Relaxed structures from a DFT study of these cases:
- a Si dangling bond (backed by two O and one Si) with added F near the interface of SiO2 on Si(110)
- a Si dangling bond (backed by two O and one Si) near the interface of SiO2 on Si(110)

They can include metastable forms and reference structures, such as a clean host or a free molecule. Learned potentials proposed many of the starting structures, and made any amorphous part.

A periodic cell (FH5O73Si152), relaxed in r2SCAN:
231
Lattice="10.8886 0 0 0 11.5491 0 -0.1241 0.8352 31.0585" pbc="T T T"
Si 1.53 4.093 0.538
Si 1.509 0.312 0.617
Si 7.934 2.153 0.631
Si 7.968 6.077 0.644
Si 2.875 6.042 0.686
Si 1.445 7.893 0.677
Si 2.732 9.864 0.708
Si 6.637 0.203 0.84
Si 2.914 2.196 0.771
Si 8.079 9.921 0.813
Si 6.681 4.128 0.851
Si 6.695 8.031 0.862
Si 9.511 2.195 2.436
Si 0.038 4.11 2.438
Si 0.022 0.293 2.497
Si 9.528 6.035 2.454
Si 0.004 7.952 2.557
Si 9.552 9.903 2.625
Si 4.079 6.036 2.704
Si 4.001 9.879 2.696
Si 5.354 0.244 2.769
Si 4.06 2.202 2.793
Si 5.409 4.114 2.786
Si 5.391 7.989 2.78
Si 1.302 0.277 4.51
Si 8.193 2.19 4.453
Si 1.296 4.121 4.478
Si 8.197 6.037 4.461
Si 1.307 7.959 4.536
Si 6.825 0.265 4.581
Si 2.645 2.201 4.622
Si 6.844 4.115 4.601
Si 2.662 6.038 4.562
Si 6.837 7.965 4.603
Si 2.644 9.892 4.584
Si 8.189 9.895 4.56
Si 9.507 2.19 6.422
Si 10.857 4.121 6.429
Si 9.504 6.045 6.432
Si -0.026 0.27 6.458
Si 5.433 0.271 6.484
Si 4.065 2.198 6.497
Si 5.441 4.118 6.494
Si 4.066 6.037 6.464
Si -0.025 7.963 6.477
Si 5.433 7.964 6.495
Si 4.064 9.893 6.474
Si 9.514 9.892 6.494
Si 1.352 0.268 8.381
Si 6.781 0.269 8.409
Si 2.709 2.196 8.412
Si 8.143 2.193 8.357
Si 1.344 4.119 8.358
Si 6.785 4.118 8.415
Si 2.713 6.04 8.391
Si 8.14 6.047 8.364
Si 1.354 7.965 8.394
Si 6.777 7.968 8.425
Si 2.714 9.892 8.409
Si 8.14 9.892 8.404
Si 4.063 2.194 10.335
Si 9.511 2.191 10.28
Si -0.021 4.122 10.283
Si 5.425 4.119 10.336
Si 4.067 6.044 10.32
Si 9.509 6.049 10.283
Si -0.009 7.968 10.322
Si 4.064 9.892 10.346
Si 9.516 9.889 10.314
Si -0.015 11.815 10.306
Si 5.423 11.817 10.332
Si 5.426 7.97 10.355
Si 2.687 2.193 12.242
Si 8.149 2.189 12.206
Si 1.337 4.127 12.212
Si 6.795 4.121 12.248
Si 2.705 6.048 12.237
Si 8.153 6.05 12.212
Si 8.164 9.891 12.239
Si 1.337 11.81 12.242
Si 6.795 11.806 12.242
Si 1.343 7.971 12.265
Si 6.791 7.978 12.282
Si 2.706 9.895 12.278
Si 4.076 2.178 14.136
Si 9.528 2.188 14.109
Si -0.019 4.119 14.135
Si 4.088 6.063 14.144
Si 9.507 6.055 14.132
Si 5.419 4.108 14.164
Si -0.013 7.971 14.202
Si 5.424 7.989 14.218
Si 4.045 9.899 14.232
Si 9.507 9.886 14.173
Si -0.015 11.81 14.173
Si 5.427 11.818 14.161
Si 8.219 2.197 16.041
Si 1.462 4.102 15.97
Si 8.08 6.046 15.998
Si 2.722 6.06 16.043
Si 2.775 2.161 16.076
Si 6.789 4.089 16.072
Si 8.085 9.901 16.053
Si 1.332 11.843 16.115
Si 6.794 11.852 16.072
Si 1.309 7.963 16.17
Si 6.713 7.983 16.201
Si 2.681 9.894 16.189
Si 9.501 5.925 17.825
Si 9.637 2.322 17.948
Si 0.178 4.183 17.873
Si 4.12 2.176 18.021
Si 5.458 4.103 18.029
Si 4.036 5.981 17.983
Si 10.667 7.96 18.006
Si 9.415 9.969 17.958
Si 5.469 11.8 18.016
Si -0.038 11.816 18.05
Si 5.297 7.931 18.172
Si 4.012 9.973 18.169
O 8.585 5.501 19.136
H 3.216 2.18 19.211
O 8.593 2.75 19.157
O 1.006 4.323 19.31
O 3.091 5.945 19.332
O 8.514 10.113 19.331
O 6.368 4.118 19.413
O 0.869 11.593 19.409
O 6.414 11.722 19.364
O 6.108 7.652 19.599
O 3.161 10.306 19.558
Si 7.954 4.129 19.732
Si 1.905 5.321 20.224
Si 0.334 7.925 20.26
Si 7.428 10.847 20.268
Si 1.793 10.661 20.363
O 1.115 9.244 20.75
O 1.023 6.558 20.789
F 9.792 8.001 20.958
Si 6.129 8.167 21.128
O 6.666 9.693 21.107
O 8.287 4.123 21.287
O 8.1 11.876 21.318
O 2.503 4.513 21.473
O 1.962 11.453 21.748
O 4.642 8.198 21.791
O 6.999 7.188 22.101
O 3.098 2.096 22.379
O 4.959 3.97 22.372
Si 3.363 3.683 22.535
Si 7.708 0.816 22.81
O 6.615 1.998 22.799
Si 8.738 4.582 22.75
O 9.206 6.134 22.841
Si 2.095 0.968 22.957
O 9.979 3.691 23.245
Si 8.125 7.263 23.282
O 0.718 1.665 23.443
Si 6.091 3.399 23.399
Si 4.455 8.319 23.398
O 8.426 8.858 23.461
O 9.037 1.254 23.589
O 7.38 4.353 23.626
O 7.017 11.15 23.586
O 3.206 9.258 23.763
Si 10.22 2.269 23.982
O 4.129 6.845 24.009
O 5.823 8.911 24.045
O 2.939 4.048 24.065
Si 7.234 9.695 24.211
O 2.707 11.76 24.256
H 0.367 9.209 24.594
O 0.791 10.069 24.611
O 5.343 3.254 24.84
O 7.832 6.844 24.847
Si 2.392 10.248 24.755
Si 3.898 3.787 25.356
Si 3.619 6.685 25.543
O 10.14 2.524 25.588
O 2.016 6.953 25.638
O 7.599 9.908 25.772
O 10.299 7.155 25.918
O 9.087 4.877 26.132
O 4.007 5.22 26.112
Si 8.819 6.472 26.079
O 3.257 2.669 26.313
O 2.863 10 26.291
H 6.698 12.251 26.293
O 4.382 7.832 26.376
Si 0.817 7.022 26.718
Si 9.473 3.431 26.75
Si 6.777 10.879 26.793
O 5.306 10.275 26.971
Si 4.076 9.264 27.069
O 8.132 2.792 27.411
O 8.147 7.031 27.436
O 1.372 1.288 27.584
Si 2.65 2.26 27.739
O 0.892 5.734 27.663
O 1.026 8.283 27.694
O 10.479 3.572 28.016
O 7.48 10.852 28.25
O 9.865 12.01 28.356
O 2.181 3.607 28.516
O 9.693 9.406 28.505
O 3.742 1.463 28.634
Si 0.802 4.449 28.614
O 3.858 8.886 28.632
O 7.376 4.944 28.716
Si 7.452 3.346 28.775
Si 7.421 6.543 28.787
Si 0.542 12.105 28.758
O 5.93 2.826 28.855
O 5.913 7.137 28.867
Si 0.367 9.162 28.86
O 1.118 10.598 28.93
Si 8.937 10.786 28.894
Si 4.763 7.986 29.635
Si 4.809 2.04 29.7
O 8.304 2.903 30.095
O 8.3 6.975 30.093
O 0.673 1.319 30.184
O 0.566 4.868 30.16
O 0.483 8.49 30.324
O 3.768 6.986 30.437
O 8.865 10.867 30.502
O 5.535 0.877 30.556
H 3.548 10.698 30.623
O 4.015 3.022 30.712
O 5.517 8.989 30.652
H 5.594 5.023 30.782

A periodic cell (FH5O73Si152), relaxed in HSE06:
231
Lattice="10.8886 0 0 0 11.5491 0 -0.1241 0.8352 31.0585" pbc="T T T"
Si 1.526 4.094 0.547
Si 1.51 0.314 0.642
Si 7.929 2.164 0.653
Si 2.868 6.047 0.692
Si 7.959 6.085 0.654
Si 1.441 7.899 0.692
Si 2.729 9.866 0.735
Si 2.911 2.201 0.79
Si 8.06 9.93 0.821
Si 6.625 0.217 0.856
Si 6.676 4.136 0.871
Si 6.684 8.036 0.873
Si 0.03 4.118 2.444
Si 0.014 0.299 2.51
Si 9.507 2.202 2.452
Si 9.521 6.041 2.461
Si -0.005 7.959 2.564
Si 9.544 9.909 2.627
Si 4.073 6.041 2.711
Si 3.998 9.884 2.717
Si 5.347 0.252 2.785
Si 4.059 2.211 2.807
Si 5.404 4.123 2.802
Si 5.382 7.994 2.791
Si 1.297 0.283 4.517
Si 8.188 2.197 4.462
Si 1.289 4.129 4.48
Si 8.192 6.043 4.465
Si 1.3 7.965 4.54
Si 6.824 0.272 4.588
Si 2.636 2.209 4.627
Si 6.841 4.123 4.611
Si 2.655 6.045 4.565
Si 6.833 7.971 4.607
Si 2.636 9.899 4.595
Si 8.184 9.9 4.561
Si 9.503 2.198 6.424
Si 10.852 4.128 6.428
Si 9.501 6.052 6.431
Si 5.427 0.278 6.484
Si 10.857 0.277 6.459
Si 4.061 2.205 6.495
Si 5.434 4.125 6.495
Si 4.061 6.045 6.462
Si 5.428 7.971 6.495
Si 10.858 7.97 6.476
Si 4.06 9.9 6.477
Si 9.511 9.898 6.492
Si 1.349 0.275 8.376
Si 6.777 0.276 8.404
Si 2.704 2.203 8.405
Si 8.138 2.201 8.353
Si 1.341 4.126 8.352
Si 6.781 4.126 8.411
Si 2.708 6.048 8.385
Si 8.134 6.054 8.357
Si 1.351 7.973 8.388
Si 6.774 7.975 8.421
Si 2.71 9.899 8.406
Si 8.134 9.899 8.398
Si 4.06 2.201 10.323
Si 9.508 2.199 10.269
Si -0.025 4.13 10.271
Si 5.42 4.127 10.326
Si 4.064 6.052 10.309
Si 9.506 6.057 10.271
Si -0.013 7.976 10.311
Si 5.422 7.977 10.347
Si 4.062 9.899 10.338
Si 9.513 9.896 10.302
Si -0.02 11.822 10.295
Si 5.419 11.825 10.322
Si 2.681 2.2 12.224
Si 8.145 2.197 12.19
Si 1.335 4.135 12.197
Si 6.793 4.129 12.231
Si 2.701 6.056 12.222
Si 8.15 6.058 12.195
Si 1.341 7.979 12.248
Si 8.161 9.898 12.224
Si 1.335 11.817 12.226
Si 6.794 11.813 12.227
Si 6.79 7.986 12.269
Si 2.703 9.902 12.264
Si 4.075 2.186 14.11
Si 9.528 2.195 14.086
Si -0.022 4.128 14.115
Si 5.414 4.116 14.138
Si 4.086 6.073 14.125
Si 9.506 6.064 14.108
Si 5.423 11.825 14.14
Si -0.015 7.978 14.18
Si 5.422 7.997 14.202
Si 4.044 9.905 14.213
Si 9.505 9.892 14.154
Si -0.019 11.817 14.151
Si 1.465 4.108 15.941
Si 2.776 2.167 16.046
Si 8.218 2.204 16.014
Si 6.793 4.096 16.035
Si 2.72 6.068 16.021
Si 8.076 6.056 15.968
Si 8.08 9.908 16.029
Si 6.794 11.86 16.045
Si 1.305 7.971 16.145
Si 1.333 11.851 16.085
Si 6.708 7.99 16.185
Si 2.676 9.901 16.163
Si 0.18 4.194 17.841
Si 9.5 5.931 17.789
Si 9.642 2.333 17.914
Si 9.412 9.983 17.932
Si 4.128 2.183 17.983
Si 5.466 4.105 17.986
Si 4.04 5.978 17.955
Si 10.657 7.969 17.972
Si -0.037 11.827 18.016
Si 5.467 11.803 17.986
Si 4.003 9.984 18.143
Si 5.286 7.938 18.156
O 8.61 2.758 19.128
O 8.587 5.5 19.095
H 3.226 2.195 19.172
O 1.003 4.334 19.277
O 3.109 5.914 19.307
O 8.521 10.141 19.306
O 6.405 11.716 19.334
O 6.378 4.113 19.365
O 0.866 11.608 19.374
O 3.157 10.333 19.527
O 6.081 7.661 19.588
Si 7.96 4.132 19.694
Si 1.907 5.32 20.194
Si 0.342 7.932 20.221
Si 7.424 10.855 20.242
Si 1.785 10.678 20.33
O 1.044 6.573 20.741
O 1.12 9.253 20.696
F 9.812 8.002 20.932
Si 6.125 8.176 21.116
O 6.672 9.694 21.075
O 8.282 4.134 21.25
O 8.076 11.887 21.299
O 2.479 4.517 21.457
O 1.928 11.457 21.724
O 4.646 8.215 21.79
O 6.994 7.201 22.09
O 4.925 3.947 22.349
O 3.044 2.098 22.353
Si 3.33 3.678 22.517
Si 8.709 4.581 22.72
Si 7.683 0.811 22.794
O 6.592 1.991 22.791
O 9.183 6.128 22.825
Si 2.052 0.967 22.936
O 9.934 3.68 23.231
Si 8.114 7.261 23.277
O 0.676 1.659 23.43
Si 6.061 3.393 23.374
Si 4.456 8.329 23.394
O 8.422 8.853 23.457
O 9.006 1.245 23.584
O 7.341 4.359 23.578
O 6.997 11.136 23.557
O 3.224 9.286 23.756
Si 10.183 2.264 23.973
O 2.92 4.041 24.049
O 4.1 6.864 24.002
O 5.83 8.896 24.046
Si 7.232 9.694 24.199
O 2.675 11.77 24.234
H 0.395 9.181 24.59
O 0.802 10.046 24.612
Si 2.396 10.258 24.748
O 5.323 3.258 24.818
O 7.837 6.842 24.843
Si 3.881 3.789 25.337
Si 3.6 6.692 25.535
O 10.105 2.527 25.578
O 1.999 6.954 25.649
O 7.604 9.929 25.752
O 10.289 7.143 25.94
O 9.063 4.876 26.136
O 3.994 5.224 26.084
Si 8.807 6.47 26.085
H 6.679 0.708 26.279
O 3.247 2.679 26.305
O 2.884 10.018 26.279
O 4.365 7.831 26.373
Si 0.808 7.03 26.735
Si 9.463 3.437 26.752
Si 6.781 10.887 26.78
O 5.324 10.261 26.969
Si 4.083 9.267 27.064
O 8.138 2.8 27.441
O 8.128 7.028 27.439
O 1.385 1.293 27.608
Si 2.656 2.275 27.739
O 0.896 5.759 27.697
O 1.013 8.3 27.698
O 10.49 3.588 27.995
O 7.499 10.873 28.226
O 9.881 12.017 28.382
O 2.184 3.622 28.506
O 9.696 9.42 28.53
O 3.759 1.492 28.628
Si 0.806 4.456 28.618
O 3.868 8.892 28.627
O 7.379 4.952 28.738
Si 7.46 3.357 28.802
Si 7.413 6.548 28.798
Si 0.556 12.109 28.779
O 5.94 2.842 28.889
O 5.905 7.133 28.88
Si 0.368 9.173 28.874
O 1.125 10.602 28.946
Si 8.938 10.801 28.901
Si 4.757 7.99 29.64
Si 4.808 2.059 29.715
O 8.307 2.922 30.124
O 8.285 6.983 30.106
O 0.689 1.313 30.206
O 0.571 4.851 30.168
O 0.491 8.502 30.335
O 3.755 7.001 30.442
O 8.827 10.88 30.503
O 5.521 0.896 30.577
O 3.999 3.03 30.722
O 5.512 8.984 30.661
H 3.548 10.703 30.654
H 5.587 5.027 30.804

A periodic cell (FH6O73Si152, charge -1), relaxed in r2SCAN:
232
Lattice="10.8886 0 0 0 11.5491 0 -0.1241 0.8352 31.0585" pbc="T T T"
Si 1.527 4.1 0.534
Si 1.505 0.318 0.609
Si 7.932 2.16 0.613
Si 7.965 6.08 0.635
Si 2.871 6.049 0.679
Si 1.44 7.9 0.67
Si 2.73 9.87 0.699
Si 6.633 0.211 0.825
Si 2.911 2.202 0.762
Si 6.673 4.133 0.835
Si 8.075 9.927 0.805
Si 6.695 8.035 0.856
Si 9.507 2.201 2.413
Si 0.035 4.116 2.43
Si 9.523 6.039 2.442
Si 0.017 0.299 2.484
Si -0.005 7.959 2.543
Si 9.546 9.911 2.615
Si 4.074 6.042 2.694
Si 4.002 9.883 2.685
Si 5.353 0.25 2.754
Si 4.055 2.207 2.783
Si 5.405 4.119 2.769
Si 5.39 7.992 2.771
Si 8.19 2.198 4.427
Si 1.3 0.277 4.497
Si 1.289 4.126 4.475
Si 8.194 6.04 4.45
Si 1.297 7.967 4.522
Si 6.825 0.271 4.567
Si 2.638 2.203 4.612
Si 6.834 4.121 4.588
Si 2.651 6.048 4.55
Si 6.838 7.972 4.594
Si 2.64 9.893 4.566
Si 8.189 9.901 4.552
Si -0.019 0.267 6.449
Si 9.51 2.179 6.385
Si 10.851 4.122 6.429
Si 4.063 6.054 6.443
Si 9.502 6.054 6.421
Si 5.42 0.269 6.463
Si 4.065 2.204 6.481
Si 5.427 4.133 6.478
Si -0.026 7.97 6.468
Si 5.432 7.977 6.485
Si 4.052 9.898 6.459
Si 9.512 9.896 6.489
Si 8.128 2.156 8.287
Si 1.376 4.128 8.341
Si 8.138 6.051 8.348
Si 6.771 0.25 8.383
Si 1.333 0.277 8.394
Si 2.711 2.189 8.396
Si 6.78 4.107 8.391
Si 2.717 6.061 8.373
Si 1.351 7.981 8.39
Si 6.782 7.968 8.412
Si 2.708 9.907 8.4
Si 8.14 9.889 8.405
Si 10.816 0.36 10.299
Si 4.053 2.197 10.329
Si 9.417 2.334 10.276
F 8.258 3.95 10.291
Si 0.052 4.149 10.276
Si 5.409 4.119 10.327
Si 4.059 6.046 10.314
Si 9.533 6.063 10.278
Si -0.02 8 10.315
Si 5.428 7.969 10.349
Si 4.066 9.896 10.339
Si 9.532 9.933 10.31
Si 5.425 11.823 10.324
Si 2.687 2.184 12.245
Si 1.367 4.134 12.217
Si 2.708 6.067 12.241
Si 8.152 6.052 12.214
Si 8.164 9.885 12.23
Si 1.316 11.816 12.216
Si 8.133 2.145 12.262
Si 6.788 4.105 12.256
Si 1.338 7.987 12.255
Si 6.796 7.976 12.282
Si 2.699 9.909 12.273
Si 6.782 11.782 12.254
Si 4.073 2.18 14.141
Si 9.528 2.172 14.134
Si -0.028 4.117 14.122
Si 9.502 6.062 14.131
Si 5.402 4.119 14.162
Si 4.084 6.076 14.152
Si -0.016 7.975 14.197
Si 5.421 7.998 14.214
Si 4.032 9.9 14.232
Si 9.502 9.887 14.172
Si -0.01 11.804 14.171
Si 5.412 11.812 14.165
Si 1.453 4.102 15.96
Si 8.077 6.047 16.001
Si 2.709 6.065 16.041
Si 2.764 2.158 16.076
Si 8.21 2.198 16.057
Si 6.779 4.093 16.066
Si 8.085 9.903 16.061
Si 1.325 11.837 16.118
Si 6.786 11.849 16.071
Si 1.298 7.966 16.17
Si 6.712 7.987 16.196
Si 2.672 9.89 16.189
Si 9.498 5.933 17.825
Si 0.171 4.188 17.863
Si 4.117 2.179 18.018
Si 9.63 2.324 17.952
Si 5.456 4.107 18.02
Si 4.029 5.982 17.974
Si 10.678 7.958 18.019
Si 9.417 9.959 17.966
Si 5.456 11.795 18.01
Si -0.048 11.816 18.051
Si 5.289 7.935 18.157
Si 3.995 9.968 18.169
H 3.22 2.185 19.215
O 8.603 2.756 19.179
O 8.594 5.512 19.154
O 1.001 4.335 19.304
O 3.098 5.95 19.335
O 6.367 4.125 19.409
O 8.527 10.083 19.361
O 0.86 11.604 19.417
O 6.42 11.711 19.351
O 6.098 7.662 19.595
O 3.134 10.275 19.562
Si 7.952 4.137 19.727
Si 1.902 5.33 20.215
Si 0.28 7.919 20.301
Si 7.428 10.843 20.261
Si 1.769 10.654 20.364
O 1.031 6.559 20.805
O 1.06 9.263 20.779
H 9.847 7.943 20.956
Si 6.108 8.179 21.117
O 6.659 9.701 21.117
O 8.265 4.132 21.291
O 8.094 11.88 21.311
O 2.502 4.508 21.462
O 1.966 11.459 21.745
O 4.625 8.214 21.787
O 6.977 7.199 22.097
O 3.115 2.1 22.384
O 4.962 3.988 22.369
Si 3.366 3.692 22.524
Si 8.733 4.601 22.739
Si 7.709 0.833 22.797
O 6.616 2.015 22.797
O 9.193 6.162 22.813
Si 2.096 0.978 22.946
O 9.981 3.722 23.24
Si 8.101 7.271 23.278
O 0.721 1.692 23.425
Si 6.093 3.417 23.394
Si 4.445 8.335 23.392
O 8.417 8.866 23.445
O 9.042 1.278 23.567
O 7.382 4.372 23.629
O 7.023 11.17 23.585
O 3.199 9.272 23.767
Si 10.224 2.293 23.965
O 4.127 6.859 24.002
O 5.817 8.928 24.034
O 2.94 4.061 24.055
Si 7.229 9.711 24.198
O 2.69 11.774 24.257
H 0.363 9.21 24.611
O 0.781 10.073 24.614
O 5.344 3.27 24.836
O 7.824 6.852 24.841
Si 2.381 10.262 24.756
Si 3.896 3.798 25.346
Si 3.612 6.696 25.534
O 10.14 2.54 25.573
O 2.007 6.958 25.624
O 7.599 9.911 25.759
O 10.292 7.167 25.905
O 9.087 4.889 26.122
O 4.002 5.231 26.104
Si 8.814 6.483 26.074
H 6.705 0.706 26.284
O 3.253 2.678 26.299
O 2.855 10.016 26.291
O 4.37 7.845 26.367
Si 9.468 3.441 26.739
Si 0.81 7.029 26.707
Si 6.778 10.883 26.783
O 5.304 10.285 26.949
Si 4.071 9.277 27.063
O 8.125 2.801 27.389
O 8.141 7.045 27.426
O 1.365 1.297 27.567
O 0.88 5.738 27.647
Si 2.643 2.267 27.726
O 1.025 8.289 27.681
O 10.472 3.578 28.005
O 7.479 10.85 28.238
O 9.861 12.014 28.342
O 2.175 3.616 28.496
O 9.693 9.412 28.489
O 3.735 1.468 28.616
Si 0.796 4.455 28.606
O 3.858 8.902 28.624
O 7.365 4.952 28.681
Si 0.539 12.113 28.745
O 5.917 2.834 28.828
Si 7.44 3.353 28.754
Si 7.412 6.55 28.776
O 5.904 7.145 28.849
Si 0.367 9.169 28.849
O 1.116 10.605 28.907
Si 8.936 10.79 28.886
Si 4.759 7.995 29.629
Si 4.803 2.048 29.685
O 8.293 2.911 30.07
O 0.563 4.876 30.148
O 8.293 6.975 30.078
O 0.674 1.325 30.168
O 0.483 8.498 30.309
O 3.76 6.995 30.42
O 5.535 0.886 30.533
O 8.863 10.869 30.49
O 5.52 8.995 30.639
H 3.538 10.705 30.607
O 4.006 3.029 30.692
H 5.601 5.03 30.752

A periodic cell (FH6O73Si152, charge -1), relaxed in r2SCAN:
232
Lattice="10.8886 0 0 0 11.5491 0 -0.1241 0.8352 31.0585" pbc="T T T"
Si 1.529 4.099 0.537
Si 1.507 0.318 0.613
Si 7.935 2.162 0.62
Si 7.969 6.08 0.636
Si 2.874 6.047 0.685
Si 1.444 7.899 0.674
Si 2.732 9.87 0.701
Si 6.638 0.212 0.829
Si 2.913 2.202 0.768
Si 6.677 4.134 0.85
Si 8.078 9.927 0.809
Si 6.698 8.035 0.857
Si 9.509 2.202 2.421
Si 0.039 4.116 2.434
Si 9.526 6.039 2.44
Si 0.02 0.3 2.489
Si 0.001 7.958 2.549
Si 9.55 9.909 2.62
Si 4.077 6.038 2.702
Si 4.007 9.885 2.683
Si 5.355 0.253 2.756
Si 4.059 2.211 2.789
Si 5.413 4.119 2.79
Si 5.39 7.991 2.77
Si 8.186 2.201 4.433
Si 8.19 6.036 4.441
Si 1.31 0.281 4.497
Si 1.295 4.126 4.478
Si 1.313 7.966 4.523
Si 6.823 0.274 4.571
Si 2.65 2.207 4.625
Si 6.829 4.121 4.622
Si 2.666 6.042 4.566
Si 6.835 7.968 4.594
Si 2.646 9.897 4.563
Si 8.182 9.9 4.552
Si -0.02 0.263 6.44
Si 9.513 2.176 6.387
Si 10.846 4.125 6.424
Si 9.511 6.068 6.396
Si 5.419 0.276 6.468
Si 4.083 2.226 6.495
Si 4.083 6.02 6.462
Si -0.02 7.978 6.458
Si 5.42 7.969 6.48
Si 4.058 9.898 6.454
Si 9.507 9.897 6.485
Si 5.494 4.123 6.574
Si 8.15 2.141 8.301
Si 8.146 6.106 8.307
Si 1.347 0.263 8.372
Si 6.771 0.256 8.386
Si 2.697 2.191 8.391
Si 1.345 4.122 8.351
Si 2.7 6.053 8.37
Si 1.347 7.977 8.385
Si 6.769 7.989 8.403
Si 2.716 9.895 8.394
Si 8.134 9.896 8.402
Si 6.881 4.122 8.553
F 8.01 4.118 10.128
Si 5.415 0.279 10.321
Si 4.019 2.186 10.333
Si 9.51 2.174 10.257
Si -0.019 4.125 10.272
Si 5.332 4.123 10.345
Si 4.021 6.06 10.318
Si 9.507 6.071 10.262
Si -0.006 7.976 10.324
Si 5.42 7.965 10.345
Si 4.065 9.895 10.338
Si 9.52 9.893 10.311
Si -0.011 11.813 10.307
Si 8.136 2.184 12.202
Si 1.331 4.129 12.204
Si 6.756 4.123 12.244
Si 2.683 6.061 12.245
Si 8.14 6.059 12.21
Si 8.152 9.893 12.231
Si 1.329 11.798 12.248
Si 6.786 11.807 12.238
Si 2.665 2.184 12.251
Si 1.334 7.987 12.271
Si 6.785 7.982 12.28
Si 2.71 9.896 12.281
Si 4.064 2.181 14.142
Si 9.51 2.182 14.104
Si -0.038 4.12 14.123
Si 4.077 6.063 14.147
Si 9.49 6.064 14.129
Si 5.407 4.11 14.174
Si -0.029 7.979 14.203
Si 5.413 7.99 14.214
Si 4.041 9.901 14.235
Si 9.486 9.888 14.176
Si -0.031 11.807 14.174
Si 5.415 11.82 14.155
Si 8.204 2.199 16.04
Si 1.445 4.103 15.96
Si 8.069 6.046 16.003
Si 2.705 6.064 16.039
Si 2.758 2.159 16.078
Si 6.775 4.091 16.081
Si 8.07 9.902 16.063
Si 1.314 11.841 16.118
Si 6.778 11.853 16.07
Si 1.294 7.967 16.169
Si 6.701 7.983 16.198
Si 2.666 9.895 16.185
Si 9.492 5.934 17.824
Si 9.624 2.325 17.94
Si 0.165 4.188 17.864
Si 4.108 2.18 18.023
Si 5.449 4.107 18.032
Si 4.02 5.981 17.976
Si 10.673 7.959 18.017
Si 9.408 9.958 17.965
Si 5.448 11.797 18.01
Si -0.058 11.816 18.051
Si 5.278 7.935 18.158
Si 3.986 9.971 18.167
H 3.21 2.183 19.219
O 8.581 2.756 19.155
O 8.585 5.513 19.151
O 0.993 4.332 19.306
O 3.087 5.95 19.336
O 6.415 11.709 19.349
O 6.357 4.131 19.424
O 8.52 10.08 19.362
O 0.848 11.603 19.418
O 6.088 7.665 19.596
O 3.124 10.279 19.559
Si 7.945 4.136 19.724
Si 1.892 5.33 20.217
Si 0.272 7.92 20.3
Si 7.422 10.842 20.261
Si 1.76 10.655 20.364
O 1.02 6.558 20.805
O 1.053 9.262 20.778
H 9.838 7.944 20.953
Si 6.101 8.18 21.119
O 6.652 9.702 21.117
O 8.279 4.119 21.284
O 8.089 11.88 21.309
O 2.493 4.509 21.465
O 1.958 11.459 21.745
O 4.618 8.216 21.79
O 6.971 7.199 22.096
O 3.107 2.1 22.382
O 4.955 3.987 22.367
Si 3.358 3.691 22.525
Si 8.733 4.599 22.734
Si 7.704 0.834 22.795
O 6.609 2.014 22.793
O 9.188 6.161 22.804
Si 2.09 0.977 22.946
O 9.979 3.725 23.247
Si 8.097 7.27 23.276
O 0.716 1.69 23.427
Si 6.088 3.417 23.39
Si 4.441 8.335 23.395
O 8.413 8.864 23.443
O 9.036 1.283 23.565
O 7.377 4.372 23.617
O 7.021 11.17 23.585
O 3.195 9.271 23.772
Si 10.219 2.293 23.968
O 4.124 6.858 24.004
O 5.813 8.929 24.035
O 2.936 4.058 24.057
Si 7.226 9.71 24.198
O 2.688 11.774 24.256
H 0.358 9.215 24.632
O 0.779 10.077 24.621
O 5.343 3.271 24.833
O 7.825 6.848 24.839
Si 2.379 10.264 24.761
Si 3.895 3.797 25.347
Si 3.61 6.695 25.536
O 10.136 2.536 25.576
O 2.005 6.955 25.626
O 7.599 9.91 25.758
O 10.291 7.166 25.908
O 9.085 4.887 26.124
O 4.002 5.23 26.104
Si 8.813 6.481 26.074
O 3.256 2.676 26.302
O 2.857 10.02 26.294
H 6.706 12.252 26.286
O 4.367 7.845 26.368
Si 9.468 3.439 26.743
Si 0.809 7.028 26.711
Si 6.78 10.88 26.785
O 5.306 10.281 26.954
Si 4.071 9.277 27.067
O 8.126 2.799 27.395
O 8.137 7.044 27.424
O 1.368 1.297 27.57
Si 2.646 2.267 27.729
O 0.879 5.739 27.653
O 1.026 8.29 27.68
O 10.474 3.578 28.007
O 7.483 10.848 28.239
O 9.864 12.013 28.345
O 2.177 3.617 28.498
O 9.696 9.411 28.493
O 3.738 1.468 28.621
Si 0.797 4.455 28.61
O 3.857 8.9 28.627
O 7.364 4.952 28.682
Si 0.541 12.112 28.749
O 5.919 2.834 28.833
Si 7.441 3.354 28.76
Si 7.41 6.55 28.776
O 5.902 7.144 28.849
Si 0.37 9.168 28.853
O 1.119 10.605 28.91
Si 8.939 10.789 28.889
Si 4.76 7.995 29.633
Si 4.805 2.047 29.691
O 8.295 2.916 30.076
O 8.292 6.975 30.077
O 0.677 1.325 30.171
O 0.565 4.874 30.152
O 0.489 8.495 30.312
O 3.763 6.996 30.427
O 5.539 0.886 30.538
O 8.865 10.87 30.493
O 5.526 8.996 30.638
H 3.539 10.706 30.608
O 4.008 3.028 30.697
H 5.6 5.029 30.771
